Relaxed structures from a DFT study of an O vacancy holding one H in amorphous In-Ga-Zn oxide (In:Ga:Zn = 3:1:2)

They can include metastable forms and reference structures, such as a clean host or a free molecule. Learned potentials proposed many of the starting structures, and made any amorphous part.

A periodic cell (Ga12HIn36O95Zn24, charge -1), relaxed in r2SCAN:
168
Lattice="12.9662 0 0 0 12.9662 0 0 0 12.9662" pbc="T T T"
O 3.863 3.599 0.013
O 6.772 8.551 0.033
Zn 4.406 6.915 0.095
Zn 3.598 12.255 0.293
In 10.485 2.128 0.416
O 8.681 3.176 0.376
In 12.149 5.365 0.562
Zn 6.804 10.356 0.614
Ga 8.543 12.038 0.601
Zn 7.245 1.987 0.84
O 0.95 4.337 0.865
O 5.906 5.734 0.921
O 12.444 12.134 0.863
Zn 8.614 4.899 1.146
In 11.176 9.501 1.116
O 2.005 0.03 1.168
O 9.533 8.293 1.185
O 5.036 11.191 1.308
In 0.946 10.789 1.5
Zn 4.869 4.206 1.568
O 12.096 7.322 1.621
O 7.576 0.272 1.73
O 1.635 8.71 1.732
O 9.845 11.136 1.672
O 10.568 4.898 1.837
O 4.482 7.857 1.845
In 6.692 7.495 1.898
In 3.636 9.692 1.936
O 6.165 2.927 2.129
O 10.402 1.493 2.446
Ga 1.722 4.205 2.546
O 8.232 6.115 2.595
O 3.423 4.913 2.69
In 10.221 6.948 2.72
In 11.315 12.403 2.701
O 7.033 9.476 2.784
O 12.226 10.282 2.805
In 5.864 12.461 2.751
Zn 0.633 7.459 2.871
Zn 10.275 3.427 3.045
O 2.399 11 3.129
In 2.202 0.566 3.199
O 4.299 0.824 3.161
O 1.498 2.581 3.385
O 0.725 5.556 3.367
In 8.871 10.185 3.484
In 3.968 6.653 3.695
O 0.014 0.112 3.858
Zn 8.918 0.966 3.852
O 6.043 6.97 3.905
In 5.526 2.273 4.017
O 10.082 8.635 4.066
O 8.666 3.461 4.211
O 9.643 11.997 4.17
O 6.961 0.711 4.328
In 7.297 5.172 4.268
Zn 12.793 2.021 4.378
O 11.65 3.535 4.485
O 10.929 6.144 4.506
O 3.777 8.709 4.518
O 5.295 11.208 4.455
Zn 11.821 9.387 4.577
Zn 1.978 9.656 4.556
O 5.537 4.162 4.74
Ga 12.464 5.169 4.661
O 0.599 8.289 4.678
In 5.996 9.078 4.65
O 2.378 0.291 5.339
O 10.31 1.213 5.332
O 7.693 10.258 5.446
O 3.443 6.219 5.694
In 3.659 11.648 5.77
In 6.826 12.156 5.779
In 9.928 3.179 5.865
O 11.747 10.797 5.917
In 0.307 12.41 5.897
O 8.076 5.89 6.016
O 0.303 5.63 6.231
O 1.663 10.81 6.162
O 0.23 1.807 6.302
In 10.05 6.736 6.274
In 10.179 12.226 6.295
In 4.211 4.443 6.412
Ga 0.507 7.449 6.394
O 4.313 2.321 6.469
O 6.105 8.113 6.561
O 11.743 8.004 6.747
In 2.238 1.83 6.84
In 3.961 7.964 6.8
O 5.169 12.572 6.934
O 8.3 12.937 6.973
O 10.416 4.798 7.105
Zn 7.979 9.479 7.209
O 3.982 10.065 7.184
Ga 7.009 6.646 7.337
O 2.248 3.855 7.539
O 1.806 8.154 7.501
O 5.68 5.221 7.628
O 8.903 7.829 7.589
O 11.98 12.786 7.613
Zn 11.869 1.751 7.779
O 9.916 2.323 7.871
Zn 0.414 4.622 7.883
In 11.465 9.693 7.903
O 9.624 10.635 7.876
In 5.216 1.357 8.146
Zn 1.898 10.123 8.059
Ga 8.601 1.114 8.347
O 1.971 0.597 8.525
O 7.088 2.107 8.726
Ga 10.306 4.067 8.802
O 4.198 7.5 8.829
O 6.915 10.025 8.804
In 4.958 10.858 8.832
O 12.129 3.434 8.926
O 0.438 6.176 9.086
O 0.072 10.504 9.071
O 7.116 6.801 9.231
Zn 2.613 3.52 9.405
In 0.322 12.572 9.409
In 2.273 7.081 9.471
Zn 9.156 7.401 9.472
O 5.168 12.769 9.547
In 5.181 5.695 9.596
O 2.811 11.064 9.598
O 4.072 2.286 9.666
O 11.303 8.402 9.739
O 8.906 0.053 9.787
O 10.399 5.793 9.797
In 8.651 10.813 9.815
Ga 12.005 6.735 10.111
Zn 3.13 0.164 10.194
O 11.738 0.898 10.223
O 9.122 3.476 10.182
O 3.163 5.255 10.192
Ga 7.427 2.852 10.412
In 6.363 8.475 10.501
O 8.496 8.787 10.729
O 6.156 4.134 10.839
O 4.873 9.89 10.801
Zn 12.055 9.879 10.818
O 1.5 3.208 10.934
O 1.882 8.589 10.859
O 10.513 11.088 10.859
In 12.512 2.738 10.972
Ga 10.347 12.913 10.954
Ga 3.046 10.002 11.118
H 7.196 11.507 11.113
Zn 6.178 12.76 11.203
O 1.319 12.856 11.265
O 5.389 6.835 11.381
Zn 9.664 4.837 11.466
In 4.757 2.425 11.631
O 6.78 1.664 11.736
O 12.655 6.552 11.847
O 4.342 0.362 11.933
Zn 6.684 5.529 12.124
O 11.226 3.945 12.163
In 2.27 4.663 12.188
O 8.542 6.026 12.416
Zn 8.639 8.037 12.505
O 9.642 0.334 12.613
O 12.663 9.599 12.64
In 1.055 7.974 12.728
O 2.558 6.573 12.85
Ga 0.595 0.331 12.898
O 12.487 1.79 12.88
O 2.725 10.461 12.923

A periodic cell (Ga12HIn36O95Zn24, charge -1), relaxed in HSE06:
168
Lattice="12.9662 0 0 0 12.9662 0 0 0 12.9662" pbc="T T T"
Zn 4.414 6.934 0.087
O 6.755 8.514 0.08
Zn 3.603 12.268 0.303
In 10.503 2.096 0.429
O 8.723 3.149 0.419
In 12.138 5.366 0.567
Zn 6.811 10.335 0.597
Ga 8.556 12.014 0.606
Zn 7.265 1.966 0.813
O 0.955 4.384 0.877
O 5.886 5.75 0.907
O 12.487 12.138 0.886
Zn 8.631 4.896 1.142
In 11.176 9.471 1.145
O 2.03 0.066 1.185
O 9.544 8.271 1.17
O 5.035 11.177 1.305
Zn 4.848 4.224 1.545
In 0.942 10.772 1.515
O 12.075 7.306 1.642
O 7.541 0.243 1.702
O 1.618 8.699 1.692
O 9.866 11.132 1.688
O 10.573 4.901 1.849
In 6.676 7.481 1.926
O 4.462 7.859 1.875
In 3.622 9.684 1.862
O 6.163 2.941 2.063
O 10.424 1.476 2.455
Ga 1.719 4.23 2.558
O 8.221 6.104 2.603
O 3.424 4.924 2.706
In 10.204 6.945 2.727
In 5.858 12.429 2.749
In 11.339 12.383 2.708
O 7.04 9.453 2.826
O 12.235 10.275 2.803
Zn 0.617 7.468 2.87
Zn 10.274 3.42 3.051
O 2.415 10.95 3.091
In 2.227 0.608 3.203
O 4.33 0.828 3.155
O 1.493 2.594 3.37
O 0.726 5.565 3.394
In 8.868 10.192 3.489
In 3.974 6.652 3.717
O 0.026 0.107 3.863
Zn 8.955 0.933 3.87
In 5.609 2.266 3.932
O 6.037 6.95 3.913
O 10.092 8.655 4.027
O 8.672 3.472 4.227
O 9.673 11.979 4.183
O 6.988 0.689 4.308
In 7.306 5.176 4.286
Zn 12.8 2.026 4.376
O 11.648 3.542 4.495
O 10.915 6.161 4.518
O 5.292 11.214 4.467
O 3.789 8.679 4.587
Zn 11.818 9.397 4.588
Zn 2.005 9.655 4.559
Ga 12.448 5.182 4.668
O 0.606 8.302 4.678
In 5.99 9.083 4.662
O 5.588 4.097 4.761
O 2.4 0.307 5.327
O 10.318 1.212 5.348
O 7.683 10.271 5.451
O 3.475 6.186 5.703
In 3.674 11.674 5.792
In 6.832 12.165 5.777
In 9.928 3.173 5.863
O 11.76 10.809 5.931
In 0.317 12.42 5.896
O 8.072 5.914 6.016
O 0.27 5.651 6.242
O 1.684 10.839 6.151
O 0.237 1.788 6.294
In 10.055 6.725 6.296
In 10.197 12.226 6.305
In 4.238 4.42 6.409
Ga 0.496 7.465 6.389
O 4.278 2.331 6.545
O 6.094 8.112 6.554
O 11.736 8.025 6.743
In 3.953 7.967 6.79
In 2.225 1.832 6.858
O 5.19 12.596 6.924
O 8.317 12.932 6.959
O 10.388 4.789 7.103
Zn 7.997 9.486 7.207
O 3.985 10.08 7.193
Ga 6.989 6.648 7.325
O 1.801 8.16 7.492
O 2.219 3.845 7.557
O 5.68 5.218 7.632
O 8.921 7.838 7.584
O 11.989 12.791 7.611
Zn 11.865 1.753 7.769
O 9.905 2.323 7.863
Zn 0.415 4.638 7.896
In 11.466 9.699 7.91
O 9.634 10.639 7.887
Zn 1.901 10.133 8.05
In 5.2 1.354 8.165
Ga 8.595 1.111 8.334
O 1.951 0.585 8.519
O 7.075 2.093 8.713
Ga 10.3 4.063 8.799
O 4.182 7.489 8.805
O 6.916 10.035 8.797
In 4.956 10.853 8.836
O 12.112 3.429 8.929
O 0.44 6.189 9.105
O 0.059 10.518 9.074
O 7.107 6.813 9.206
Zn 2.619 3.524 9.418
In 0.316 12.575 9.416
In 2.274 7.081 9.467
Zn 9.159 7.412 9.466
O 5.149 12.758 9.539
In 5.172 5.706 9.587
O 2.81 11.061 9.601
O 4.052 2.262 9.695
O 11.3 8.4 9.735
O 8.904 0.055 9.774
O 10.401 5.793 9.796
In 8.643 10.815 9.814
Ga 11.999 6.737 10.12
Zn 3.121 0.167 10.198
O 11.739 0.891 10.236
O 9.098 3.49 10.161
O 3.169 5.265 10.184
Ga 7.405 2.871 10.381
In 6.363 8.473 10.447
O 8.47 8.783 10.732
O 6.141 4.145 10.82
O 4.872 9.867 10.777
Zn 12.021 9.879 10.829
O 10.489 11.093 10.85
O 1.462 3.265 10.932
O 1.888 8.584 10.851
Ga 10.333 12.914 10.946
In 12.503 2.732 10.976
Ga 3.049 9.996 11.105
H 7.197 11.503 11.099
Zn 6.175 12.776 11.191
O 1.315 12.88 11.267
O 5.398 6.856 11.355
Zn 9.674 4.82 11.458
In 4.755 2.423 11.638
O 6.774 1.688 11.712
O 4.352 0.369 11.94
O 12.63 6.564 11.861
Zn 6.671 5.545 12.112
O 11.232 3.936 12.17
In 2.265 4.677 12.19
O 8.536 5.995 12.412
Zn 8.606 8.014 12.513
O 9.65 0.322 12.614
O 12.634 9.582 12.648
In 1.044 7.973 12.705
O 2.566 6.59 12.807
Ga 0.619 0.34 12.915
O 12.493 1.785 12.881
O 2.73 10.469 12.905
O 3.847 3.6 12.96

A periodic cell (Ga12HIn36O95Zn24, charge +1), relaxed in r2SCAN:
168
Lattice="12.9662 0 0 0 12.9662 0 0 0 12.9662" pbc="T T T"
O 12.442 1.784 0.005
Zn 4.496 6.947 0.028
Zn 6.537 10.643 0.057
O 6.874 8.774 0.154
O 8.539 3.28 0.255
In 10.843 10.261 0.254
Zn 3.433 12.259 0.31
In 12.207 5.221 0.531
In 10.492 2.439 0.585
Zn 7.103 2.106 0.766
O 12.158 11.992 0.841
O 1.1 4.394 0.874
O 5.998 5.81 0.907
O 9.869 8.531 0.862
Zn 8.625 4.944 1.138
Ga 8.923 12.855 1.136
O 1.767 12.816 1.204
O 4.934 11.187 1.274
O 7.151 0.186 1.366
Zn 4.935 4.286 1.536
O 10.661 4.33 1.64
O 12.22 7.003 1.643
In 0.762 10.636 1.568
O 1.612 8.613 1.749
O 9.513 11.206 1.652
O 4.464 7.831 1.827
In 6.702 7.606 1.904
In 3.583 9.652 1.852
O 6.242 3.05 2.192
O 9.973 1.015 2.284
In 10.358 7.356 2.537
Ga 1.81 4.145 2.565
O 8.458 6.232 2.554
O 3.497 4.891 2.699
In 5.757 12.379 2.761
Zn 0.691 7.322 2.912
O 7.031 9.463 2.942
O 12.115 10.276 2.898
In 11.277 12.248 2.896
O 4.258 0.832 3.104
O 2.364 10.921 3.095
In 2.158 0.492 3.198
O 1.512 2.519 3.362
Zn 10.199 4.31 3.434
O 0.886 5.465 3.494
In 8.846 10.163 3.591
In 3.975 6.636 3.722
O 12.95 0.114 3.876
O 6.064 6.916 3.861
Zn 8.93 1.013 4.015
In 5.516 2.257 3.975
O 6.966 0.651 4.243
In 7.283 5.192 4.207
O 10.057 8.6 4.195
O 8.666 3.533 4.306
O 10.926 6.047 4.29
O 9.61 11.939 4.282
Zn 12.816 2.036 4.39
Zn 2.016 9.611 4.532
O 5.276 11.212 4.51
O 11.667 3.534 4.581
O 3.821 8.664 4.597
Ga 12.541 5.144 4.703
O 0.688 8.221 4.665
In 5.993 9.056 4.726
Zn 11.876 9.36 4.652
O 5.582 4.101 4.811
O 2.376 0.238 5.34
O 10.353 1.18 5.346
O 7.656 10.26 5.571
O 3.47 6.175 5.728
In 3.629 11.599 5.782
In 6.803 12.172 5.802
In 9.942 3.109 5.943
O 8.084 6.047 5.924
In 0.273 12.372 5.915
O 11.709 10.775 5.982
In 10.08 6.769 6.138
O 1.643 10.765 6.133
O 0.26 1.742 6.293
O 0.287 5.615 6.293
In 4.154 4.34 6.398
Ga 0.608 7.417 6.398
In 10.165 12.201 6.404
O 4.331 2.225 6.552
O 11.833 7.99 6.584
O 6.092 8.06 6.609
In 2.258 1.741 6.876
In 3.958 7.923 6.855
O 8.275 0.028 6.972
O 5.13 12.508 7.022
O 10.322 4.808 7.096
Ga 6.87 6.469 7.215
O 3.941 10.035 7.242
Zn 8.039 9.44 7.273
O 2.244 3.783 7.528
O 5.614 5.125 7.628
O 1.871 8.091 7.564
O 9.345 8.064 7.604
O 11.93 12.812 7.621
Zn 11.909 1.773 7.763
O 9.923 2.264 7.929
Zn 0.448 4.588 7.923
In 11.326 9.5 7.907
Zn 1.902 10.108 8.018
O 9.646 10.727 8.034
In 5.289 1.3 8.251
Ga 8.581 1.069 8.432
O 1.827 0.613 8.612
O 7.125 2.148 8.77
Ga 10.304 4.048 8.803
O 6.874 10.012 8.84
In 4.967 11.009 8.754
O 12.136 3.407 8.926
O 4.317 7.515 8.935
O 0.088 10.478 8.931
O 7.247 6.691 9.027
O 0.533 6.118 9.135
Zn 2.581 3.434 9.395
Zn 9.189 7.295 9.388
In 0.162 12.53 9.399
In 5.229 5.571 9.622
In 2.347 7.045 9.573
O 2.878 11.144 9.605
O 5.655 12.7 9.643
O 4.001 2.138 9.677
O 10.442 5.777 9.773
O 11.486 8.374 9.783
In 8.666 10.731 9.918
O 8.819 12.913 9.876
O 3.221 5.163 10.131
Ga 12.062 6.651 10.124
In 6.34 8.338 10.108
O 9.121 3.488 10.191
Zn 2.885 0.235 10.287
O 11.644 0.85 10.272
Ga 7.455 2.817 10.493
O 8.454 8.699 10.623
Zn 12.755 9.579 10.652
O 1.7 8.677 10.769
O 4.774 9.738 10.829
O 6.172 4.101 10.876
In 12.522 2.652 10.988
O 1.518 3.15 10.968
Ga 2.865 10.079 11.108
Ga 10.239 12.959 11.067
O 5.573 6.841 11.33
O 10.318 11.102 11.308
O 1.11 12.687 11.308
H 5.264 10.411 11.357
Zn 9.672 4.855 11.45
Zn 6.205 12.632 11.492
In 4.704 2.353 11.621
O 6.703 1.626 11.763
O 12.729 6.46 11.846
O 4.123 0.323 11.872
O 11.271 3.954 12.047
Zn 6.787 5.497 12.129
In 2.33 4.664 12.157
O 8.618 6.089 12.417
O 2.673 6.684 12.487
Zn 8.599 8.081 12.471
O 9.614 0.703 12.609
O 12.761 9.617 12.603
In 0.991 7.873 12.816
Ga 0.378 0.218 12.932
O 2.689 10.411 12.903
O 3.943 3.635 12.96

A periodic cell (Ga12HIn36O95Zn24, charge +1), relaxed in HSE06:
168
Lattice="12.9662 0 0 0 12.9662 0 0 0 12.9662" pbc="T T T"
Zn 4.491 6.951 0.031
Zn 6.543 10.62 0.064
O 6.888 8.749 0.185
In 10.856 10.261 0.244
O 8.564 3.263 0.265
Zn 3.434 12.251 0.319
In 12.199 5.217 0.536
In 10.5 2.426 0.592
Zn 7.12 2.087 0.741
O 9.898 8.534 0.841
O 12.183 11.972 0.845
O 1.09 4.406 0.882
O 5.984 5.819 0.896
Zn 8.637 4.937 1.134
Ga 8.936 12.839 1.139
O 1.774 12.823 1.222
O 4.935 11.177 1.29
O 7.169 0.176 1.39
Zn 4.915 4.294 1.518
O 10.672 4.304 1.645
In 0.761 10.622 1.586
O 12.178 6.969 1.672
O 1.591 8.605 1.722
O 9.533 11.197 1.655
O 4.459 7.839 1.845
In 3.573 9.643 1.821
In 6.69 7.592 1.919
O 6.217 3.036 2.138
O 9.994 0.989 2.283
In 10.333 7.369 2.534
Ga 1.802 4.168 2.571
O 8.461 6.226 2.554
O 3.493 4.901 2.708
In 5.745 12.378 2.759
Zn 0.662 7.331 2.906
O 12.137 10.293 2.916
In 11.295 12.24 2.894
O 7.044 9.433 2.972
O 4.267 0.839 3.111
O 2.37 10.881 3.07
In 2.163 0.531 3.198
O 1.505 2.535 3.351
Zn 10.211 4.337 3.441
O 0.878 5.474 3.508
In 8.84 10.172 3.594
In 3.989 6.628 3.736
O 12.952 0.122 3.881
In 5.561 2.257 3.922
O 6.066 6.894 3.858
Zn 8.95 0.967 4.012
O 6.972 0.643 4.239
In 7.289 5.204 4.241
O 10.059 8.626 4.162
O 8.671 3.572 4.316
O 10.917 6.065 4.315
O 9.633 11.927 4.285
Zn 12.823 2.05 4.398
Zn 2.031 9.608 4.536
O 5.274 11.223 4.511
O 11.663 3.545 4.598
O 3.83 8.641 4.621
Ga 12.531 5.158 4.711
O 0.682 8.231 4.662
In 5.986 9.067 4.734
Zn 11.865 9.372 4.66
O 5.611 4.058 4.822
O 2.39 0.258 5.328
O 10.338 1.185 5.362
O 7.645 10.272 5.574
O 3.505 6.151 5.731
In 3.641 11.629 5.787
In 6.808 12.18 5.799
In 9.928 3.111 5.936
O 8.077 6.063 5.943
In 0.282 12.384 5.909
O 11.722 10.791 5.993
O 1.663 10.797 6.12
In 10.08 6.751 6.167
O 0.266 1.731 6.295
O 0.265 5.635 6.3
In 4.179 4.325 6.405
Ga 0.589 7.432 6.387
In 10.183 12.203 6.409
O 4.305 2.232 6.609
O 11.818 8.007 6.583
O 6.073 8.06 6.593
In 3.95 7.923 6.84
In 2.248 1.746 6.892
O 5.15 12.514 7.015
O 8.291 12.964 6.974
O 10.301 4.797 7.098
Ga 6.855 6.487 7.222
O 3.948 10.045 7.224
Zn 8.066 9.462 7.273
O 2.231 3.78 7.54
O 1.862 8.1 7.54
O 5.615 5.132 7.64
O 9.341 8.056 7.601
O 11.943 12.814 7.619
Zn 11.896 1.772 7.757
O 9.906 2.263 7.917
Zn 0.444 4.596 7.926
In 11.344 9.508 7.914
Zn 1.91 10.122 8.004
O 9.666 10.716 8.046
In 5.263 1.295 8.266
Ga 8.578 1.057 8.423
O 1.839 0.586 8.601
In 4.976 10.993 8.733
O 7.109 2.113 8.761
Ga 10.297 4.043 8.802
O 6.886 10.02 8.848
O 12.119 3.401 8.926
O 4.288 7.506 8.906
O 0.093 10.494 8.934
O 7.232 6.715 9.027
O 0.523 6.122 9.144
Zn 2.589 3.451 9.408
Zn 9.185 7.294 9.383
In 0.17 12.54 9.399
In 2.333 7.044 9.534
In 5.207 5.596 9.62
O 2.891 11.119 9.603
O 5.571 12.694 9.643
O 3.993 2.143 9.696
O 10.44 5.776 9.778
O 11.505 8.373 9.769
In 8.684 10.725 9.924
O 8.825 12.903 9.866
O 3.212 5.188 10.137
Ga 12.056 6.649 10.135
In 6.368 8.349 10.115
O 9.093 3.495 10.168
Zn 2.905 0.208 10.287
O 11.648 0.842 10.277
Ga 7.424 2.836 10.46
O 8.461 8.702 10.628
Zn 12.774 9.57 10.643
O 1.721 8.656 10.765
O 4.795 9.73 10.812
O 6.16 4.124 10.853
In 12.512 2.645 10.992
O 1.481 3.198 10.96
Ga 2.89 10.053 11.095
Ga 10.234 12.961 11.067
O 5.564 6.866 11.314
H 5.28 10.417 11.316
O 10.308 11.108 11.32
O 1.11 12.7 11.304
Zn 9.67 4.829 11.448
Zn 6.19 12.643 11.478
In 4.69 2.351 11.628
O 6.686 1.649 11.74
O 4.119 0.336 11.896
O 12.709 6.471 11.863
O 11.275 3.944 12.053
Zn 6.774 5.519 12.115
In 2.315 4.67 12.161
O 8.613 6.069 12.413
O 2.663 6.67 12.528
Zn 8.605 8.066 12.481
O 9.62 0.693 12.616
O 12.768 9.611 12.595
In 0.996 7.873 12.796
Ga 0.39 0.209 12.937
O 3.926 3.641 12.939
O 2.714 10.401 12.883
O 12.435 1.764 12.962

A periodic cell (Ga12HIn36O95Zn24, charge +1), relaxed in r2SCAN:
168
Lattice="12.9662 0 0 0 12.9662 0 0 0 12.9662" pbc="T T T"
Ga 0.369 0.235 0
O 12.388 1.771 0.001
O 3.936 3.562 0.005
Zn 4.481 6.922 0.068
O 6.831 8.724 0.103
O 8.526 3.281 0.253
In 10.852 10.248 0.253
Zn 3.426 12.224 0.312
In 12.211 5.202 0.548
In 10.463 2.435 0.604
Zn 7.11 2.087 0.772
O 1.083 4.325 0.892
O 5.993 5.802 0.933
O 9.867 8.53 0.879
O 12.189 11.976 0.867
Zn 8.597 4.942 1.153
O 4.954 11.189 1.157
Ga 8.917 12.817 1.169
O 1.81 12.893 1.172
O 7.159 0.196 1.391
Zn 4.92 4.275 1.54
O 10.644 4.33 1.643
In 0.758 10.591 1.561
O 12.222 6.987 1.658
O 9.558 11.192 1.683
O 1.625 8.587 1.767
In 3.589 9.659 1.818
In 6.693 7.631 1.904
O 4.465 7.842 1.855
O 6.244 3.052 2.174
O 9.979 0.995 2.297
In 10.359 7.347 2.548
Ga 1.814 4.129 2.583
O 8.446 6.247 2.558
O 3.491 4.905 2.697
In 5.782 12.292 2.733
Zn 0.693 7.312 2.931
O 12.129 10.251 2.921
In 11.295 12.225 2.914
O 7.009 9.493 2.956
O 4.297 0.779 3.068
O 2.368 10.931 3.055
In 2.194 0.46 3.207
O 1.55 2.5 3.389
Zn 10.191 4.313 3.437
O 0.879 5.449 3.5
In 8.845 10.151 3.606
In 3.967 6.648 3.739
O 0.006 0.098 3.883
In 5.549 2.215 3.937
O 6.059 6.927 3.869
Zn 8.936 0.971 4.023
In 7.265 5.202 4.223
O 10.05 8.586 4.214
O 6.979 0.61 4.254
O 8.651 3.558 4.307
O 10.92 6.041 4.298
O 9.626 11.919 4.302
Zn 12.83 2.029 4.369
Zn 2.03 9.643 4.532
O 11.666 3.52 4.574
O 3.818 8.676 4.645
O 5.264 11.221 4.556
Ga 12.532 5.136 4.711
O 0.707 8.232 4.672
In 5.992 9.06 4.749
Zn 11.877 9.352 4.678
O 5.582 4.054 4.804
O 2.416 0.227 5.355
O 10.325 1.178 5.369
O 7.669 10.258 5.598
O 3.491 6.171 5.743
In 6.802 12.164 5.838
In 9.925 3.116 5.932
O 8.063 6.061 5.944
In 3.655 11.601 5.902
In 0.282 12.365 5.933
O 11.715 10.768 6.01
In 10.062 6.788 6.133
O 1.661 10.765 6.155
O 0.253 1.728 6.271
O 0.285 5.627 6.291
In 4.167 4.322 6.393
Ga 0.605 7.43 6.398
In 10.156 12.176 6.422
O 4.323 2.206 6.6
O 11.825 7.996 6.581
O 6.076 8.074 6.625
In 2.244 1.748 6.865
In 3.943 7.949 6.873
O 8.278 12.964 7.024
O 10.322 4.818 7.082
Ga 6.846 6.486 7.237
O 5.186 12.47 7.157
Zn 8.02 9.445 7.319
O 3.941 10.054 7.365
O 2.23 3.785 7.523
O 5.616 5.111 7.636
O 1.856 8.099 7.577
O 9.342 8.067 7.627
O 11.88 12.832 7.604
Zn 11.898 1.794 7.728
O 9.906 2.287 7.928
Zn 0.433 4.597 7.914
In 11.321 9.476 7.946
Zn 1.931 10.131 8.075
O 9.664 10.733 8.117
In 5.262 1.286 8.303
Ga 8.585 1.09 8.438
O 1.71 0.561 8.54
O 7.102 2.131 8.79
Ga 10.31 4.07 8.792
O 12.131 3.409 8.913
O 4.287 7.504 8.945
O 6.888 10.008 8.875
O 0.104 10.478 8.937
In 4.984 10.982 8.957
O 0.517 6.107 9.143
O 7.19 6.719 9.055
Zn 2.545 3.462 9.392
Zn 9.129 7.25 9.387
In 0.024 12.517 9.393
In 5.205 5.595 9.618
In 2.325 7.036 9.565
O 3.929 2.118 9.681
O 2.891 11.148 9.707
O 10.44 5.79 9.773
O 11.544 8.393 9.82
O 5.552 12.754 9.88
O 8.716 0.007 9.963
In 8.684 10.652 10.003
Ga 12.059 6.658 10.145
Zn 2.653 0.257 10.229
O 11.544 0.891 10.231
O 9.119 3.526 10.178
O 3.203 5.155 10.16
In 6.297 8.376 10.23
Ga 7.47 2.857 10.487
O 8.469 8.631 10.652
Zn 12.854 9.579 10.668
O 1.775 8.655 10.818
O 6.15 4.097 10.872
In 12.492 2.642 10.986
O 1.493 3.125 10.966
O 4.925 9.855 10.997
H 4.669 12.921 11.123
Ga 10.22 12.963 11.097
Ga 3.056 9.992 11.16
O 10.386 11.118 11.301
Zn 6.994 12.64 11.25
O 0.987 12.757 11.284
O 5.518 6.804 11.352
Zn 9.682 4.872 11.46
In 4.749 2.389 11.568
O 6.734 1.628 11.741
O 3.975 0.334 11.783
O 12.737 6.439 11.86
O 11.262 3.954 12.053
Zn 6.766 5.505 12.142
In 2.32 4.617 12.181
O 8.599 6.072 12.427
Zn 8.593 8.062 12.507
O 9.569 0.688 12.632
O 2.659 6.616 12.589
O 12.77 9.593 12.623
Zn 6.28 10.525 12.608
In 1.003 7.847 12.833
O 2.649 10.402 12.926
